Relaxed structures from a DFT study of these cases:
- solid Ru(C12H27P)2(C3H5O3)2(CO)2 (C12H27P has SMILES CCCCP(CCCC)CCCC, C3H5O3 has SMILES COCC(=O)[O-]); molecular crystal, 2 formula units per primitive cell
- gaseous Ru(C12H27P)2(C3H5O3)2(CO)2 (C12H27P has SMILES CCCCP(CCCC)CCCC, C3H5O3 has SMILES COCC(=O)[O-]); 2 formula units per primitive cell

They can include metastable forms, forms that only their symmetry keeps from distorting, and reference structures, such as a clean host or a free molecule. Many lattices were held, and may come from another functional.

The crystal (Ru(C12H27P)2(C3H5O3)2(CO)2), relaxed in rev-vdW-DF2 with the lattice free:
{"group": "C2/c", "cell": {"a": 8.257, "b": 31.41, "c": 14.953, "beta": 91.7}, "sites": [["C", "8f", 0.0995, 0.4853, 0.386], ["C", "8f", 0.1084, 0.1068, 0.0223], ["C", "8f", 0.1147, 0.0601, 0.3107], ["C", "8f", 0.1492, 0.1056, 0.8544], ["C", "8f", 0.1514, 0.4354, 0.8631], ["C", "8f", 0.1643, 0.4449, 0.4308], ["C", "8f", 0.1747, 0.2625, 0.8606], ["C", "8f", 0.1797, 0.3436, 0.8579], ["C", "8f", 0.2091, 0.3179, 0.4301], ["C", "8f", 0.2207, 0.478, 0.896], ["C", "8f", 0.2222, 0.1973, 0.127], ["C", "8f", 0.2224, 0.2778, 0.1375], ["C", "8f", 0.2267, 0.1531, 0.3766], ["C", "8f", 0.2275, 0.3933, 0.2196], ["C", "8f", 0.2308, 0.1077, 0.9475], ["C", "8f", 0.2371, 0.3024, 0.5843], ["H", "8f", 0.0169, 0.4947, 0.085], ["H", "8f", 0.0249, 0.1342, 0.0168], ["H", "8f", 0.0313, 0.0781, 0.0172], ["H", "8f", 0.0479, 0.4253, 0.903], ["H", "8f", 0.0625, 0.1323, 0.8462], ["H", "8f", 0.0732, 0.4798, 0.314], ["H", "8f", 0.0762, 0.0761, 0.8487], ["H", "8f", 0.0814, 0.3466, 0.906], ["H", "8f", 0.0831, 0.2611, 0.9129], ["H", "8f", 0.0847, 0.4173, 0.4183], ["H", "8f", 0.1054, 0.4383, 0.7932], ["H", "8f", 0.1071, 0.2645, 0.7957], ["H", "8f", 0.1212, 0.315, 0.3738], ["H", "8f", 0.1212, 0.1981, 0.1736], ["H", "8f", 0.1218, 0.3434, 0.7903], ["H", "8f", 0.1353, 0.2775, 0.1922], ["H", "8f", 0.1465, 0.2135, 0.4297], ["H", "8f", 0.1484, 0.4216, 0.2162], ["H", "8f", 0.1491, 0.365, 0.2134], ["H", "8f", 0.1518, 0.2809, 0.074], ["H", "8f", 0.1671, 0.1975, 0.0586], ["H", "8f", 0.1692, 0.0137, 0.1407], ["H", "8f", 0.1777, 0.2836, 0.6364], ["H", "8f", 0.178, 0.4488, 0.5037], ["H", "8f", 0.1817, 0.2012, 0.5842], ["H", "8f", 0.1843, 0.4193, 0.0451], ["H", "8f", 0.1943, 0.3632, 0.0473], ["H", "8f", 0.2019, 0.1935, 0.8541], ["H", "8f", 0.213, 0.1074, 0.7136], ["H", "8f", 0.2151, 0.0633, 0.5942], ["H", "8f", 0.2404, 0.0245, 0.0328], ["H", "8f", 0.2435, 0.3517, 0.4388], ["O", "8f", 0.1112, 0.1549, 0.3158], ["O", "8f", 0.1319, 0.3021, 0.5076], ["O", "8f", 0.178, 0.0303, 0.3428], ["O", "8f", 0.1976, 0.3791, 0.5984], ["P", "8f", 0.1985, 0.1076, 0.1361], ["Ru", "4e", 0, 0.1029, 0.25]]}

A free molecule (32 C, 64 H, 8 O, 2 P and 1 Ru atoms), relaxed in rev-vdW-DF2:
107
pbc="F F F"
H 5.864 -1.785 -2.876
H 4.227 -2.235 -2.287
H 5.571 -1.963 -1.112
H -3.976 4.007 3.739
H -3.802 2.734 2.481
H -3.448 4.46 2.082
H 3.96 1.207 -0.925
H 4.291 -0.294 -0.026
H -0.137 3.291 2.673
H -1.258 3.863 1.413
H -3.857 -3.276 -5.668
H -4.657 -1.942 -4.806
H -3.837 -3.227 -3.89
H -4.973 5.359 -3.697
H -4.274 4.206 -4.854
H -3.248 5.456 -4.116
H 3.629 5.428 -1.298
H 3.028 4.319 -0.042
H 1.953 5.564 -0.716
H -4.089 -6.073 2.034
H -2.391 -6.351 1.582
H -3.421 -5.314 0.57
H 4.698 -5.684 3.57
H 3.082 -5.608 4.309
H 4.242 -4.286 4.571
H 3.636 3.121 4.621
H 3.211 3.022 2.896
H 4.348 1.851 3.599
H -2.425 -1.207 -5.757
H -1.613 -2.487 -4.846
H -4.598 3.137 -2.579
H -3.578 4.379 -1.847
H 2.052 4.406 -2.974
H 3.117 3.173 -2.294
H -2.57 -4.671 3.472
H -3.596 -3.643 2.463
H 2.989 -5.03 1.843
H 4.141 -3.716 2.104
H 2.479 0.926 5.046
H 1.356 2.09 4.34
H -3.215 -0.19 -3.586
H -2.39 -1.475 -2.698
H -2.664 2.379 -3.993
H -1.645 3.628 -3.264
H 0.238 3.735 -1.376
H 1.302 2.535 -0.643
H -0.701 -4.418 1.795
H -1.742 -3.388 0.808
H 1.36 -3.913 3.396
H 2.517 -2.601 3.663
H 2.849 -0.103 2.788
H 1.775 1.086 2.05
H -1.049 0.637 -4.515
H -0.171 -0.719 -3.774
H -3.029 1.361 -1.681
H -1.969 2.584 -0.982
H 1.496 1.354 -2.903
H 0.341 2.514 -3.578
H -0.775 -2.782 3.681
H -1.944 -1.77 2.806
H 1.335 -3.354 0.906
H 2.449 -2.019 1.201
H -0.138 0.244 3.525
H 0.941 -1.005 4.165
O -0.165 -2.991 -1.691
O -3.272 -1.053 0.118
O 2.119 -0.97 -2.205
O -2.143 0.942 2.194
C -0.159 -1.975 -1.119
C -2.15 -0.742 0.063
O 4.83 -0.243 -2.043
O -2.047 3.518 3.316
O 1.729 0.071 -0.225
O -0.411 1.48 0.828
C 2.486 -0.331 -1.208
C -1.296 1.732 1.753
C 5.128 -1.638 -2.075
C -3.392 3.681 2.869
C 3.947 0.108 -1.004
C -1.16 3.172 2.279
C -3.778 -2.607 -4.799
C -4.08 4.759 -3.922
C 2.754 4.849 -0.969
C -3.193 -5.595 1.611
C 3.869 -5.007 3.826
C 3.428 2.424 3.796
C -2.479 -1.802 -4.827
C -3.741 3.806 -2.778
C 2.292 3.863 -2.041
C -2.77 -4.375 2.426
C 3.33 -4.29 2.589
C 2.261 1.493 4.123
C -2.343 -0.87 -3.621
C -2.499 2.957 -3.064
C 1.078 3.048 -1.592
C -1.53 -3.688 1.849
C 2.174 -3.339 2.915
C 1.957 0.523 2.98
C -1.047 -0.057 -3.655
C -2.167 2.014 -1.906
C 0.655 2.016 -2.641
C -1.101 -2.471 2.672
C 1.651 -2.621 1.67
C 0.748 -0.366 3.283
P -0.716 0.907 -2.129
P 0.236 -1.472 1.91
Ru -0.329 -0.387 -0.15

A free molecule (32 C, 64 H, 8 O, 2 P and 1 Ru atoms), relaxed in rev-vdW-DF2:
107
pbc="F F F"
H 2.351 5.727 2.854
H 1.355 4.236 2.99
H 0.754 5.647 2.035
H -1.171 -4.131 -5.176
H -0.83 -3.916 -3.425
H 0.507 -3.784 -4.634
H 2.058 3.66 -0.613
H 0.556 4.278 0.119
H -0.213 -0.331 -4.159
H 0.986 -1.607 -3.835
H 2.175 -3.768 6.298
H 2.134 -4.689 4.778
H 0.781 -3.618 5.204
H 3.634 -5.405 -3.061
H 4.06 -3.68 -3.137
H 2.419 -4.178 -2.662
H 4.765 2.691 -3.828
H 3.025 2.382 -3.614
H 4.098 1.075 -4.158
H -5.637 -3.211 3.891
H -5.222 -1.535 4.317
H -3.936 -2.747 4.12
H -5.485 5.59 2.297
H -6.246 4.047 1.85
H -5.519 5.076 0.595
H -1.317 3.629 -5.355
H -0.047 3.063 -4.242
H -1.131 4.385 -3.755
H 3.657 -2.67 4.584
H 2.306 -1.611 5.009
H 4.978 -4.844 -1.06
H 3.325 -5.209 -0.553
H 5.29 1.14 -1.916
H 4.215 2.435 -1.383
H -5.78 -1.742 1.851
H -4.498 -2.945 1.662
H -3.954 3.678 2.866
H -3.232 4.697 1.618
H -3.092 2.77 -3.789
H -2.005 1.464 -4.268
H 2.393 -3.434 2.539
H 1.054 -2.372 2.983
H 4.292 -3.221 0.615
H 4.507 -2.398 -0.938
H 3.322 -0.398 -2.176
H 2.226 0.896 -1.692
H -4.058 -0.043 2.564
H -2.793 -1.26 2.372
H -4.753 2.079 1.1
H -4.033 3.103 -0.15
H -1.823 3.053 -1.643
H -0.692 1.788 -2.124
H 3.925 -1.483 2.259
H 2.677 -0.368 2.856
H 1.77 -3.322 0.16
H 2.019 -2.381 -1.31
H 3.417 1.046 0.562
H 4.443 -0.315 0.084
H -4.607 -0.144 0.132
H -3.472 -1.489 -0.108
H -2.443 1.781 2.149
H -1.74 2.753 0.857
H -2.622 0.119 -2.23
H -3.718 1.386 -1.659
O -0.34 0.081 3.47
O -1.087 -3.106 1.017
O 1.616 2.001 2.008
O -1.434 -2.087 -1.878
C -0.205 -0.005 2.315
C -0.711 -2.039 0.735
O 2.335 4.586 1.17
O -0.856 -2.198 -4.625
O 0.531 1.672 0.04
O 0.199 -0.534 -1.602
C 1.221 2.377 0.894
C -0.516 -1.371 -2.302
C 1.651 5.066 2.327
C -0.566 -3.583 -4.442
C 1.525 3.782 0.344
C -0.097 -1.361 -3.784
C 1.877 -3.723 5.241
C 3.486 -4.432 -2.57
C 4.03 1.947 -3.487
C -4.906 -2.407 3.722
C -5.401 4.719 1.631
C -1.087 3.427 -4.298
C 2.559 -2.565 4.514
C 3.938 -4.477 -1.11
C 4.267 1.542 -2.033
C -4.793 -2.052 2.241
C -4.066 3.999 1.815
C -2.052 2.407 -3.694
C 2.151 -2.479 3.041
C 3.865 -3.119 -0.398
C 3.247 0.51 -1.548
C -3.775 -0.939 1.982
C -3.921 2.78 0.901
C -1.738 2.115 -2.225
C 2.834 -1.317 2.314
C 2.437 -2.576 -0.309
C 3.451 0.146 -0.074
C -3.663 -0.585 0.497
C -2.578 2.073 1.093
C -2.665 1.048 -1.637
P 2.202 -1.008 0.62
P -2.287 0.558 0.092
Ru -0.083 -0.299 0.474
